Relaxed crystal structures

Ti(CO3)2 (Pa-3), relaxed in HSE06:
{"group": "Pa-3", "cell": {"a": 7.54}, "sites": [["Ti", "4a", 0, 0, 0], ["C", "8c", 0.3176, 0.3176, 0.3176], ["O", "24d", 0.3443, 0.421, 0.1875]]}

Sc2TiO5 (Cmcm), relaxed in HSE06:
{"group": "Cmcm", "cell": {"a": 3.864, "b": 10.238, "c": 10.038}, "sites": [["Ti", "4c", 0, 0.1771, 0.25], ["Sc", "8f", 0, 0.1422, 0.565], ["O", "4c", 0, 0.7362, 0.25], ["O", "8f", 0, 0.0489, 0.1205], ["O", "8f", 0, 0.2987, 0.0844]]}
